Relaxed structures: Fm-3m LaS(100) on Fm-3m CaSe(100)

1 cell of LaS(100) on 1 of CaSe(100), with [01-1] along [011]; the film is strained by +0.9% and +0.9% in the plane and −0.2% along its normal. The learned potential PET-MAD placed the film on the substrate, for up to three pairs of terminations. DFT then relaxed up to 6 Å on each side of the interface, with the rest of the substrate held and the rest of the film rigid, and the same atoms of each slab alone.

The interface (7 Ca, 4 La, 4 S and 7 Se atoms), relaxed in r2SCAN+rVV10:
22
Lattice="4.1864 0 0 0 4.1864 0 0 0 43.2" pbc="T T F"
Se 2.094 2.092 6.784
Ca 0.001 4.185 6.896
Ca 2.094 2.093 9.749
Se 4.185 4.186 9.79
Ca 0 0 12.728
Se 2.093 2.093 12.728
Se 0 0 15.688
Ca 2.093 2.093 15.688
Ca 0 0 18.648
Se 2.093 2.093 18.648
Ca 2.095 2.093 21.591
Se 0.002 4.186 21.61
Se 2.097 2.092 24.536
Ca 0.004 4.185 24.574
S 0.005 4.185 27.445
La 2.098 2.091 27.59
S 2.099 2.091 30.455
La 0.005 4.184 30.466
La 2.1 2.09 33.362
S 0.003 4.182 33.355
La 0.003 4.183 36.149
S 2.097 2.089 36.397

The strained slab of Fm-3m LaS(100) alone (4 La and 4 S atoms), relaxed in r2SCAN+rVV10:
8
Lattice="4.1864 0 0 0 4.1864 0 0 0 22.4" pbc="T T F"
S 0.003 4.183 6.713
La 2.096 2.09 6.972
La 0.004 4.181 9.748
S 2.097 2.088 9.756
S 0.002 4.179 12.65
La 2.099 2.087 12.656
La 0.002 4.18 15.444
S 2.096 2.086 15.691
